Relaxed surfaces of PrMn2Si2 (I4/mmm)

Miller indices refer to the conventional cell with roughly a = 4.2 Å, c = 10.4 Å. A slab's termination, or an adsorbate's site, needn't be the most stable one. Unless it was free, the lattice is the bulk crystal's, which may come from another functional.

A (001) slab (4 Mn, 2 Pr and 4 Si atoms, net moment 0.4 μB), relaxed in r2SCAN with the first 5 atoms held:
10
Lattice="4.1493 0 0 0 4.1493 0 0 0 24.8053" pbc="T T F"
Si 2.075 2.075 10.548
Pr 0 0 11.784
Si 2.075 2.075 13.021
Mn 2.075 0 14.405
Mn 0 2.075 14.405
Si 0 0 8.076
Mn 2.075 0 9.231
Mn 0 2.075 9.231
Si 0 0 15.899
Pr 2.075 2.075 16.849

A (001) slab (8 Mn, 4 Pr and 8 Si atoms), relaxed in r2SCAN:
20
Lattice="5.868 0 0 0 5.868 0 0 0 26.0419" pbc="T T F"
Pr 0 0 7.993
Si 2.934 0 8.978
Si 0 2.934 8.978
Mn 1.484 1.484 10.394
Mn 4.384 1.484 10.395
Mn 1.484 4.384 10.395
Mn 4.384 4.384 10.394
Si 0 0 11.794
Si 2.934 2.934 11.815
Pr 2.934 0 13.021
Pr 0 2.934 13.021
Si 0 0 14.227
Si 2.934 2.934 14.248
Mn 4.418 1.45 15.648
Mn 1.45 1.45 15.647
Mn 1.45 4.418 15.648
Mn 4.418 4.418 15.647
Si 2.934 0 17.064
Si 0 2.934 17.064
Pr 2.934 2.934 18.049

A (103) slab (8 Mn, 4 Pr and 8 Si atoms), relaxed in r2SCAN:
20
Lattice="4.1493 0 0 -2.0747 8.1367 0 0 0 24.9142" pbc="T T F"
Mn 2.075 1.523 7.937
Si 0 7.216 8.082
Pr 2.075 4.971 8.498
Si 0 2.642 8.736
Mn 0 0.103 9.062
Mn 0 6.662 10.496
Si 0 4.17 10.69
Pr 2.075 1.782 11.113
Si 2.075 7.544 11.516
Mn 2.075 5.055 11.802
Mn 0 3.486 13.112
Si 0 0.996 13.398
Pr 0 6.759 13.802
Si 2.075 4.37 14.224
Mn 2.075 1.879 14.418
Mn 0 0.301 15.852
Si 2.075 5.898 16.179
Pr 0 3.569 16.416
Si 2.075 1.324 16.832
Mn 0 7.017 16.977

A (104) slab (20 Mn, 10 Pr and 20 Si atoms, net moment 0.3 μB), relaxed in r2SCAN with the first 15 atoms held:
50
Lattice="4.1493 0 0 0 19.63 0 0 0 26.7626" pbc="T T F"
Si 2.075 11.52 12.211
Mn 2.075 4.198 12.274
Si 2.075 6.691 12.336
Pr 0 9.105 12.274
Mn 2.075 14.013 12.274
Si 0 19.581 13.319
Mn 0 2.444 13.381
Mn 0 12.259 13.381
Si 0 14.752 13.444
Pr 2.075 17.166 13.381
Si 2.075 8.011 14.427
Mn 2.075 0.69 14.489
Pr 0 5.597 14.489
Mn 2.075 10.505 14.489
Si 2.075 3.183 14.551
Si 2.075 18.382 7.78
Mn 2.075 1.206 7.987
Pr 0 16.234 7.993
Si 0 2.213 8.927
Si 0 6.843 8.886
Mn 0 19.298 8.893
Pr 2.075 4.558 9.003
Mn 0 9.286 9.098
Si 2.075 14.975 9.908
Mn 2.075 7.717 10.001
Si 2.075 10.281 10.041
Pr 0 12.581 10.137
Mn 2.075 17.512 10.131
Si 0 3.465 11.072
Pr 2.075 1.043 11.177
Mn 0 5.962 11.202
Mn 0 15.754 11.168
Si 0 18.27 11.228
Si 0 16.068 15.547
Mn 0 8.732 15.551
Pr 2.075 13.669 15.614
Mn 0 18.573 15.631
Si 0 11.234 15.679
Pr 0 2.062 16.661
Si 2.075 4.404 16.714
Mn 2.075 6.96 16.749
Mn 2.075 16.917 16.685
Si 2.075 19.387 16.749
Mn 0 5.394 17.668
Pr 2.075 10.098 17.756
Si 0 12.425 17.833
Mn 0 14.969 17.777
Si 0 7.83 17.857
Si 2.075 15.694 18.737
Mn 2.075 13.314 18.808

A (105) slab (24 Mn, 12 Pr and 24 Si atoms), relaxed in r2SCAN:
60
Lattice="4.1493 0 0 0 23.2441 0 0 0 26.7867" pbc="T T F"
Pr 0 0.101 7.981
Si 2.075 2.252 7.974
Si 0 14.164 8.147
Mn 2.075 4.677 8.374
Mn 0 16.538 8.355
Mn 0 3.058 9.162
Mn 2.075 14.772 9.178
Si 0 5.59 9.403
Si 2.075 17.307 9.414
Pr 2.075 7.927 9.694
Pr 0 19.573 9.753
Si 2.075 21.944 9.775
Si 0 10.208 9.851
Mn 0 12.689 10.043
Mn 2.075 1.18 10.238
Mn 2.075 10.941 10.991
Mn 0 22.576 11.13
Si 2.075 13.434 11.271
Si 0 1.822 11.4
Pr 2.075 4.215 11.535
Pr 0 15.841 11.468
Si 0 6.627 11.649
Si 2.075 18.272 11.687
Mn 0 9.073 12.029
Mn 2.075 20.769 12.03
Mn 2.075 7.229 12.931
Mn 0 18.878 12.954
Si 2.075 9.703 13.204
Pr 0 12.106 13.298
Si 0 21.347 13.311
Pr 2.075 0.539 13.488
Si 2.075 14.543 13.475
Si 0 2.942 13.582
Mn 2.075 17.011 13.833
Mn 0 5.417 13.856
Mn 2.075 3.572 14.757
Mn 0 15.121 14.757
Si 2.075 6.019 15.138
Si 0 17.618 15.1
Pr 0 8.43 15.252
Pr 2.075 20.049 15.319
Si 2.075 10.823 15.387
Si 0 22.455 15.516
Mn 2.075 13.314 15.657
Mn 0 1.705 15.796
Mn 0 11.466 16.549
Mn 2.075 23.201 16.743
Si 2.075 2.437 16.936
Si 0 13.946 17.011
Pr 2.075 16.317 17.033
Pr 0 4.718 17.093
Si 2.075 7.056 17.384
Si 0 18.583 17.373
Mn 2.075 9.587 17.624
Mn 0 21.118 17.609
Mn 0 7.968 18.413
Mn 2.075 19.352 18.432
Si 2.075 21.726 18.64
Si 0 10.393 18.813
Pr 2.075 12.545 18.805
